Relaxed structures: Pca21 HfO2(110) on P4mm BaTiO3(110)

2 cells of HfO2(110) on 3 of BaTiO3(110), with [1-10] along [1-11]; the film is strained by −2.1% and −4.6% in the plane and +2.9% along its normal. The learned potential PET-MAD placed the film on the substrate, for up to three pairs of terminations. DFT then relaxed up to 6 Å on each side of the interface, with the rest of the substrate held and the rest of the film rigid, and the same atoms of each slab alone.

The interface (21 Ba, 40 Hf, 143 O and 21 Ti atoms), relaxed in r2SCAN+rVV10:
225
Lattice="4.0379 5.6231 0 -8.0758 5.6231 0 0 0 53.76" pbc="T T F"
O -6.103 7.019 7.429
O -2.065 7.019 7.429
O 1.973 7.019 7.429
Ba -4.04 5.618 8.45
Ba -0.002 5.618 8.45
Ba -4.04 11.241 8.45
O -4.111 2.929 8.612
O -0.074 2.929 8.612
O -4.111 8.552 8.612
Ti -1.979 2.592 8.693
Ti -6.017 8.215 8.693
Ti -1.979 8.215 8.693
O -6.12 4.353 9.936
O -2.082 4.353 9.936
O 1.956 4.353 9.936
O -2.053 1.456 10.1
O -6.091 7.079 10.1
O -2.053 7.079 10.1
Ba 0.016 2.79 11.449
Ti -5.972 5.542 11.406
Ti -1.935 5.542 11.406
Ti 2.103 5.542 11.406
O -4.129 5.612 11.403
O -0.091 5.612 11.403
O 3.947 5.612 11.403
Ba -4.022 8.413 11.449
Ba 0.016 8.413 11.449
O -2.063 4.217 12.831
O 1.974 4.217 12.831
O -6.101 7.029 12.831
O -2.063 7.029 12.831
O 1.974 7.029 12.831
O -2.063 9.841 12.831
Ti -1.951 2.812 14.237
O -0.085 2.812 14.237
Ba -8.063 5.623 14.237
Ba -4.025 5.623 14.237
Ba 0.013 5.623 14.237
Ti -5.989 8.435 14.237
O -4.123 8.435 14.237
Ti -1.951 8.435 14.237
O -0.085 8.435 14.237
O -2.063 4.217 15.643
O 1.974 4.217 15.643
O -6.101 7.029 15.643
O -2.063 7.029 15.643
O 1.974 7.029 15.643
O -2.063 9.841 15.643
Ba -4.025 2.812 17.049
Ba 0.013 2.812 17.049
Ti -5.989 5.623 17.049
O -4.123 5.623 17.049
Ti -1.951 5.623 17.049
O -0.085 5.623 17.049
Ti 2.087 5.623 17.049
O 3.953 5.623 17.049
Ba -4.025 8.435 17.049
O -2.063 4.217 18.455
O 1.974 4.217 18.455
O -6.101 7.029 18.455
O -2.063 7.029 18.455
O 1.974 7.029 18.455
O -2.063 9.841 18.455
Ti -1.951 2.812 19.86
O -0.085 2.812 19.86
Ba -8.063 5.623 19.86
Ba -4.025 5.623 19.86
Ba 0.013 5.623 19.86
Ti -5.989 8.435 19.86
O -4.123 8.435 19.86
Ti -1.951 8.435 19.86
O -0.085 8.435 19.86
O 1.969 4.226 21.241
O -2.081 1.455 21.254
O -2.06 4.248 21.274
O -6.089 7.027 21.273
O -2.069 7.07 21.26
O -2.06 9.857 21.299
Ba 0.014 2.793 22.637
Ba -4.04 8.431 22.639
Ba -4.008 2.81 22.686
Ti -1.917 5.539 22.685
Ti -5.978 5.634 22.655
O -0.07 5.626 22.679
Ti 2.048 5.592 22.702
O 3.936 5.647 22.656
O -4.132 5.65 22.704
O 2.014 4.251 23.99
O -2.117 4.309 24.07
O -6.124 7.006 24.071
O -1.952 7.07 24.091
O 1.921 7.08 24.153
O -2.05 9.83 24.182
O 0.04 3.063 25.242
Ba -4.093 11.055 25.33
Ti -2.104 8.273 25.416
Ba -4.089 5.615 25.524
Ti -6.083 8.339 25.529
O -4.126 8.384 25.461
Ti -1.702 2.803 25.586
Ba 0.084 5.723 25.765
O -0.37 8.643 26.077
O -1.331 1.504 26.787
O 1.926 4.159 26.758
O -2.244 6.942 26.771
O -6.466 7.018 26.839
O -2.172 4.097 26.92
Hf -3.645 3.534 28.216
Hf 0.16 1.183 28.304
O -3.874 10.175 28.356
O 0.125 7.06 28.534
Hf 2.198 4.15 28.728
Hf -1.897 6.866 28.718
O -1.604 8.931 28.666
O -3.76 5.625 28.843
O 0.221 3.074 28.901
O 2.433 6.108 29.038
O -2.595 3.31 29.902
O -6.646 6.298 29.867
Hf -2.933 9.655 30.123
O -5.031 8.601 30.215
O -1.096 5.753 30.386
O -2.849 7.543 30.391
O 1.179 4.624 30.498
Hf -4.723 6.507 30.511
Hf 1.105 6.702 30.465
Hf -0.722 3.745 30.681
O -5.208 4.577 31.058
O -1.144 1.798 31.2
O -4.103 10.566 31.61
O -0.143 7.775 31.667
Hf 2.307 3.873 32.182
Hf -1.812 6.722 32.222
Hf 0.282 1.111 32.434
Hf -3.82 3.938 32.423
O -3.766 6.059 32.446
O -5.819 7.316 32.422
O 0.327 3.267 32.545
O -1.829 4.473 32.481
O 1.419 5.748 32.593
O -2.634 8.519 32.652
O -0.903 1.546 34.059
O -3.005 2.896 34.135
O -4.941 4.357 34.059
O -7.043 5.707 34.135
O -0.953 6.746 34.085
O -4.991 9.558 34.085
Hf -0.981 3.606 34.274
Hf -5.019 6.418 34.274
Hf 1.121 6.484 34.415
Hf -2.917 9.296 34.415
O 0.59 4.593 34.995
O -3.447 7.405 34.995
O -2.255 4.861 35.373
O -6.292 7.673 35.373
Hf 0.156 0.932 35.947
Hf -3.882 3.743 35.947
Hf 2.23 3.843 36.093
Hf -1.807 6.655 36.093
O 2.224 5.969 36.224
O -1.814 8.781 36.224
O -0.779 2.776 36.279
O -4.817 5.588 36.279
O 0.173 7.263 36.298
O -3.865 10.075 36.298
O -3.054 3.821 37.805
O 1.034 4.243 37.779
O -7.092 6.632 37.805
O -3.004 7.055 37.779
O -1.068 5.593 37.855
O -5.106 8.405 37.855
Hf 0.956 6.304 37.994
Hf -3.082 9.116 37.994
Hf -0.98 3.558 38.135
Hf -5.018 6.37 38.135
O -1.511 1.668 38.715
O -5.548 4.479 38.715
O -0.318 7.558 39.093
O -4.355 10.37 39.093
Hf 2.093 3.629 39.668
Hf -1.945 6.441 39.668
Hf 0.13 0.918 39.814
Hf -3.908 3.729 39.814
O 0.123 3.043 39.944
O -3.915 5.855 39.944
O -1.928 4.338 40.019
O 1.158 5.474 39.999
O -5.966 7.149 40.019
O -2.88 8.285 39.999
O -1.071 1.322 41.505
O -5.109 4.134 41.505
O -1.11 6.523 41.527
O -5.148 9.334 41.527
O -3.159 2.669 41.572
O -7.197 5.481 41.572
Hf -1.139 3.399 41.693
Hf -5.177 6.21 41.693
Hf 0.928 6.233 41.843
Hf -3.11 9.045 41.843
O 0.408 4.362 42.503
O -3.63 7.173 42.503
O -2.421 4.686 42.78
O -6.459 7.497 42.78
Hf 0.012 0.715 43.362
Hf -4.025 3.527 43.362
O -1.044 2.543 43.703
Hf 2.036 3.574 43.719
O -5.081 5.355 43.703
O 2.075 5.706 43.704
Hf -2.002 6.386 43.719
O -1.963 8.517 43.704
O 0.018 7.053 43.758
O -4.02 9.864 43.758
O -3.221 3.759 45.148
O -7.259 6.57 45.148
O 0.802 4.012 45.34
Hf 0.84 6.038 45.317
O -3.236 6.823 45.34
Hf -3.198 8.849 45.317
O -1.124 5.495 45.44
O -5.162 8.307 45.44
Hf -1.316 3.336 45.458
Hf -5.354 6.148 45.458
O -2 1.634 46.328
O -6.038 4.446 46.328

The strained slab of Pca21 HfO2(110) alone (40 Hf and 80 O atoms), relaxed in r2SCAN+rVV10:
120
Lattice="4.0379 5.6231 0 -8.0758 5.6231 0 0 0 32" pbc="T T F"
O 1.635 2.542 6.729
O -2.403 5.354 6.729
Hf 0.278 1.315 7.594
Hf -3.76 4.127 7.594
O 2.319 6.067 7.647
O -1.719 8.879 7.647
Hf 2.443 4.046 7.736
Hf -1.595 6.858 7.736
O 0.319 7.555 7.699
O -3.718 10.367 7.699
O -0.802 2.948 7.904
O -4.84 5.759 7.904
O 1.186 4.458 9.281
O -0.862 5.824 9.344
Hf 1.156 6.582 9.341
O -2.852 7.27 9.281
O -4.899 8.635 9.344
Hf -2.882 9.393 9.341
O -2.923 4.169 9.353
O -6.961 6.981 9.353
Hf -0.81 3.774 9.68
Hf -4.848 6.586 9.68
O -1.411 1.908 10.296
O -5.449 4.719 10.296
O -0.178 7.827 10.531
O -4.216 10.639 10.531
Hf 2.272 3.894 11.2
Hf -1.766 6.706 11.2
Hf 0.279 1.143 11.352
Hf -3.759 3.955 11.352
O 0.296 3.268 11.476
O -1.767 4.578 11.539
O 1.291 5.701 11.514
O -3.742 6.08 11.476
O -5.805 7.39 11.539
O -2.747 8.513 11.514
O -0.903 1.55 13.018
O -4.941 4.362 13.018
O -0.954 6.751 13.043
O -4.992 9.562 13.043
O -3.006 2.9 13.093
O -7.044 5.712 13.093
Hf -0.981 3.611 13.233
Hf -5.019 6.423 13.233
Hf 1.12 6.488 13.373
Hf -2.918 9.3 13.373
O 0.59 4.598 13.953
O -3.448 7.409 13.953
O -2.255 4.865 14.332
O -6.293 7.677 14.332
Hf 0.156 0.936 14.906
Hf -3.882 3.748 14.906
Hf 2.23 3.848 15.052
Hf -1.808 6.659 15.052
O -0.78 2.781 15.237
O -4.817 5.592 15.237
O 2.223 5.974 15.183
O -1.815 8.785 15.183
O 0.173 7.268 15.257
O -3.865 10.079 15.257
O 1.034 4.247 16.738
O -3.004 7.059 16.738
O -3.055 3.825 16.764
O -1.069 5.597 16.813
O -7.093 6.637 16.764
O -5.107 8.409 16.813
Hf 0.956 6.308 16.953
Hf -3.082 9.12 16.953
Hf -0.981 3.563 17.094
Hf -5.019 6.374 17.094
O -1.511 1.672 17.674
O -5.549 4.484 17.674
O -0.318 7.563 18.052
O -4.356 10.374 18.052
Hf 2.093 3.633 18.626
Hf -1.945 6.445 18.626
Hf 0.129 0.922 18.772
Hf -3.909 3.734 18.772
O 0.122 3.048 18.903
O -3.916 5.859 18.903
O -1.928 4.342 18.977
O 1.157 5.478 18.957
O -5.966 7.153 18.977
O -2.881 8.29 18.957
O -1.071 1.326 20.463
O -3.159 2.673 20.531
O -5.109 4.138 20.463
O -7.197 5.485 20.531
O -1.111 6.527 20.485
O -5.149 9.339 20.485
Hf -1.14 3.403 20.652
Hf -5.178 6.215 20.652
Hf 0.928 6.238 20.802
Hf -3.11 9.049 20.802
O 0.407 4.366 21.462
O -3.631 7.177 21.462
O -2.422 4.69 21.739
O -6.46 7.502 21.739
Hf 0.012 0.72 22.32
Hf -4.026 3.531 22.32
O -1.044 2.547 22.661
Hf 2.035 3.579 22.677
O -5.082 5.359 22.661
O 2.075 5.71 22.662
Hf -2.003 6.39 22.677
O 0.017 7.057 22.717
O -1.963 8.521 22.662
O -4.021 9.869 22.717
O -3.222 3.763 24.106
O -7.26 6.575 24.106
O 0.802 4.016 24.299
Hf 0.84 6.042 24.276
O -3.236 6.827 24.299
Hf -3.199 8.854 24.276
Hf -1.317 3.341 24.417
O -1.124 5.5 24.398
Hf -5.355 6.152 24.417
O -5.162 8.312 24.398
O -2.001 1.638 25.287
O -6.039 4.45 25.287

The strained slab of Pca21 HfO2(110) alone (40 Hf and 80 O atoms), relaxed in r2SCAN+rVV10:
120
Lattice="4.0379 5.6231 0 -8.0758 5.6231 0 0 0 32" pbc="T T F"
O 0.929 4.828 6.863
O -3.108 7.64 6.863
O -2.75 3.227 7.393
O -6.788 6.038 7.393
O -0.729 1.958 7.525
O -4.767 4.77 7.525
Hf -0.688 4.004 7.727
Hf 1.288 6.708 7.663
Hf -4.726 6.815 7.727
Hf -2.75 9.52 7.663
O -0.768 6.183 7.844
O -4.806 8.995 7.844
O 2.383 5.777 9.018
O -1.656 8.588 9.018
Hf 0.286 1.13 9.057
Hf -3.752 3.941 9.057
O 0.475 3.374 9.376
O -3.563 6.186 9.376
Hf 2.498 3.834 9.577
O -1.742 4.422 9.566
Hf -1.539 6.646 9.577
O -5.78 7.233 9.566
O 0.653 7.549 9.619
O -3.385 10.36 9.619
O -0.561 1.357 11.051
O -4.599 4.168 11.051
O -0.533 5.984 11.203
O -4.571 8.796 11.203
Hf -0.438 3.914 11.338
O 1.615 4.774 11.327
Hf -4.476 6.726 11.338
O -2.423 7.586 11.327
Hf 1.471 6.814 11.43
Hf -2.567 9.626 11.43
O -2.162 3.14 11.972
O -6.2 5.951 11.972
O 0.816 2.809 12.521
O -3.223 5.621 12.521
Hf 2.454 3.907 13.04
Hf -1.584 6.719 13.04
Hf 0.38 0.996 13.186
Hf -3.658 3.807 13.186
O 0.386 7.305 13.317
O -3.651 10.116 13.317
O -0.648 4.874 13.371
O 2.437 6.011 13.391
O -4.686 7.686 13.371
O -1.601 8.822 13.391
O -0.359 2.058 14.948
O -2.462 3.408 14.872
O 1.627 3.83 14.898
O -4.397 4.869 14.948
O -6.5 6.219 14.872
O -2.411 6.642 14.898
Hf 1.654 6.97 15.087
Hf -2.384 9.781 15.087
Hf -0.447 4.092 15.228
Hf -4.485 6.904 15.228
O 0.083 5.983 15.808
O -3.955 8.795 15.808
O 2.928 5.715 16.186
O -1.11 8.527 16.186
Hf 0.517 1.21 16.761
Hf -3.521 4.022 16.761
Hf 2.481 3.921 16.907
Hf -1.557 6.733 16.907
O -1.551 4.607 17.037
O -5.588 7.419 17.037
O -2.585 2.177 17.092
O 0.5 3.313 17.111
O -6.623 4.989 17.092
O -3.538 6.125 17.111
O -0.31 1.133 18.618
O -4.348 3.944 18.618
O -0.361 6.333 18.592
O -4.399 9.145 18.592
O 1.742 4.983 18.668
O -2.296 7.795 18.668
Hf -0.283 4.272 18.807
Hf -4.321 7.084 18.807
Hf 1.654 7.018 18.948
Hf -2.384 9.83 18.948
O -1.854 3.286 19.528
O -5.892 6.097 19.528
O 0.901 3.095 20.007
O -3.137 5.907 20.007
Hf 2.598 4.13 20.533
Hf -1.44 6.942 20.533
Hf 0.632 1.236 20.661
Hf -3.406 4.047 20.661
O 0.539 7.504 20.666
O -3.499 10.316 20.666
O 2.69 6.28 20.773
O -1.348 9.092 20.773
O -0.811 5.056 20.928
O -4.848 7.867 20.928
O -0.23 2.282 22.407
O 1.657 4.63 22.386
O -4.268 5.093 22.407
Hf 1.753 6.983 22.421
O -2.381 7.441 22.386
Hf -2.285 9.794 22.421
O -2.497 3.419 22.591
O -6.535 6.231 22.591
Hf -0.41 4.329 22.921
Hf -4.448 7.141 22.921
O -0.099 6.45 23.023
O -4.137 9.262 23.023
Hf 0.554 1.466 24.25
Hf -3.484 4.277 24.25
O 2.477 6.459 24.156
O -1.561 9.271 24.156
Hf 2.65 4.355 24.335
Hf -1.388 7.166 24.335
O -1.548 4.967 24.464
O -5.586 7.779 24.464
O 0.609 3.619 24.585
O -3.429 6.431 24.585
O 0.274 8.125 25.145
O -3.764 10.936 25.145
